Relaxed structures: Fm-3m BaSe(100) on Fm-3m Rb2TeCl6(100)

5 cells of BaSe(100) on 2 of Rb2TeCl6(100), with [031] along [001]; the film is strained by −2.9% and −2.9% in the plane and +1.1% along its normal. The learned potential PET-MAD placed the film on the substrate, for up to three pairs of terminations. DFT then relaxed up to 6 Å on each side of the interface, with the rest of the substrate held and the rest of the film rigid, and the same atoms of each slab alone.

The interface (30 Ba, 48 Cl, 16 Rb, 30 Se and 8 Te atoms), relaxed in r2SCAN+rVV10:
132
Lattice="7.1728 7.1728 0 -7.1728 7.1728 0 0 0 53.76" pbc="T T F"
Cl -3.59 3.591 6.867
Cl 3.582 3.591 6.867
Rb -3.59 7.176 7.467
Rb 3.583 7.176 7.467
Te -3.585 3.587 9.464
Te 3.588 3.586 9.464
Cl -5.371 5.398 9.568
Cl -1.799 5.399 9.565
Cl 1.802 5.398 9.568
Cl 5.374 5.399 9.565
Cl -5.376 8.945 9.564
Cl -1.8 8.941 9.564
Cl 1.797 8.945 9.564
Cl 5.373 8.941 9.564
Cl -3.584 3.584 12.001
Rb 0.004 3.582 12.047
Cl -3.584 10.756 12.001
Rb 0.004 10.755 12.047
Rb -3.586 7.17 12.134
Cl 0 7.171 12.086
Rb 3.587 7.17 12.134
Cl 0 14.344 12.086
Te 0 0 14.637
Cl -1.796 1.796 14.637
Cl 1.796 1.796 14.637
Cl -5.376 5.376 14.637
Cl -1.796 5.376 14.637
Cl 1.796 5.376 14.637
Cl 5.376 5.376 14.637
Te 0 7.173 14.637
Cl -1.796 8.969 14.637
Cl 1.796 8.969 14.637
Cl 0 0 17.178
Cl -3.586 3.586 17.169
Rb 0 3.586 17.173
Cl 3.586 3.586 17.169
Rb -3.586 7.173 17.173
Cl 0 7.173 17.178
Rb 3.586 7.173 17.173
Rb 0 10.759 17.173
Cl -1.79 1.79 19.709
Cl 1.79 1.79 19.709
Te -3.586 3.586 19.709
Te 3.586 3.586 19.709
Cl -5.383 5.383 19.709
Cl -1.79 5.383 19.709
Cl 1.79 5.383 19.709
Cl 5.383 5.383 19.709
Cl -1.79 8.963 19.709
Cl 1.79 8.963 19.709
Rb -0.004 3.545 22.215
Cl -3.584 3.588 22.247
Cl -0.01 7.181 22.238
Rb 0.001 10.812 22.215
Cl 3.588 3.586 22.251
Rb -3.643 7.188 22.291
Rb 3.641 7.164 22.289
Cl -0.004 0.009 22.359
Cl -1.808 5.393 24.641
Cl 1.805 8.967 24.629
Cl 1.777 5.369 24.665
Te -0.001 7.181 24.715
Cl -1.78 8.99 24.681
Cl -1.8 1.81 24.804
Cl 1.765 1.837 24.832
Cl -5.373 5.377 24.792
Cl -1.767 12.522 24.831
Te -0.001 0.007 24.902
Rb -0.097 3.769 26.865
Rb 0.108 10.599 26.862
Cl 0.011 7.186 27.389
Cl -7.163 7.173 27.502
Se 3.595 3.619 30.137
Ba 2.127 6.526 30.117
Ba -2.109 7.885 30.115
Se -0.681 4.937 30.246
Se 0.698 9.473 30.241
Ba 0.757 2.071 30.359
Ba -3.578 3.621 30.391
Se -4.949 6.447 30.409
Se 4.968 7.968 30.406
Ba -0.738 12.342 30.352
Ba 3.596 3.621 33.509
Se 2.147 6.487 33.504
Se -2.129 7.929 33.504
Se 0.73 2.18 33.599
Se -3.578 3.621 33.628
Ba -0.701 5.059 33.554
Ba -4.991 6.492 33.625
Ba 5.009 7.923 33.624
Ba 0.718 9.357 33.553
Se -0.711 12.236 33.597
Ba 0.726 2.187 36.912
Ba -3.578 3.621 36.912
Se 3.595 3.621 36.912
Se -0.708 5.056 36.912
Se -5.012 6.491 36.912
Ba 2.161 6.491 36.912
Ba -2.143 7.925 36.912
Se 5.03 7.925 36.912
Se 0.726 9.36 36.912
Ba -0.708 12.229 36.912
Se 0.726 2.187 40.254
Se -3.578 3.621 40.254
Ba 3.595 3.621 40.254
Ba -0.708 5.056 40.254
Ba -5.012 6.491 40.254
Se 2.161 6.491 40.254
Se -2.143 7.925 40.254
Ba 5.03 7.925 40.254
Ba 0.726 9.36 40.254
Se -0.708 12.229 40.254
Ba 0.73 2.191 43.599
Ba -3.574 3.626 43.599
Se 3.601 3.628 43.597
Se -0.703 5.062 43.597
Se -5.006 6.497 43.597
Ba 2.165 6.495 43.599
Ba -2.139 7.929 43.599
Se 5.035 7.931 43.597
Se 0.732 9.366 43.597
Ba -0.705 12.233 43.599
Se 0.733 2.191 46.888
Se -3.57 3.626 46.888
Ba 3.601 3.625 46.871
Ba -0.702 5.059 46.871
Ba -5.006 6.494 46.871
Se 2.168 6.495 46.888
Se -2.136 7.93 46.888
Ba 5.036 7.928 46.871
Ba 0.732 9.363 46.871
Se -0.701 12.233 46.888

The strained slab of Fm-3m BaSe(100) alone (30 Ba and 30 Se atoms), relaxed in r2SCAN+rVV10:
60
Lattice="7.1728 7.1728 0 -7.1728 7.1728 0 0 0 30.24" pbc="T T F"
Ba 0.727 2.197 6.834
Ba -3.575 3.63 6.839
Se 3.599 3.632 6.819
Se -0.705 5.067 6.815
Se -5.009 6.5 6.813
Ba 2.164 6.499 6.832
Ba -2.142 7.934 6.832
Se 5.034 7.935 6.813
Se 0.73 9.369 6.816
Ba -0.704 12.236 6.833
Se 0.725 2.198 10.11
Se -3.578 3.632 10.11
Ba 3.594 3.63 10.105
Ba -0.709 5.066 10.104
Ba -5.014 6.5 10.104
Se 2.161 6.502 10.108
Se -2.144 7.935 10.109
Ba 5.029 7.933 10.104
Ba 0.724 9.367 10.104
Se -0.708 12.239 10.109
Ba 0.722 2.192 13.452
Ba -3.582 3.627 13.452
Se 3.591 3.627 13.452
Se -0.712 5.061 13.452
Se -5.016 6.496 13.452
Ba 2.157 6.496 13.452
Ba -2.147 7.931 13.452
Se 5.026 7.931 13.452
Se 0.722 9.365 13.452
Ba -0.712 12.234 13.452
Se 0.722 2.192 16.793
Se -3.582 3.627 16.793
Ba 3.591 3.627 16.793
Ba -0.712 5.061 16.793
Ba -5.016 6.496 16.793
Se 2.157 6.496 16.793
Se -2.147 7.931 16.793
Ba 5.026 7.931 16.793
Ba 0.722 9.365 16.793
Se -0.712 12.234 16.793
Ba 0.726 2.197 20.138
Ba -3.578 3.631 20.138
Se 3.597 3.633 20.137
Se -0.707 5.068 20.137
Se -5.011 6.503 20.137
Ba 2.161 6.5 20.138
Ba -2.143 7.935 20.138
Se 5.031 7.937 20.137
Se 0.728 9.372 20.137
Ba -0.709 12.239 20.138
Se 0.729 2.197 23.427
Se -3.574 3.631 23.427
Ba 3.597 3.63 23.411
Ba -0.706 5.065 23.411
Ba -5.01 6.499 23.411
Se 2.164 6.501 23.427
Se -2.14 7.935 23.427
Ba 5.032 7.934 23.411
Ba 0.728 9.368 23.411
Se -0.705 12.239 23.427
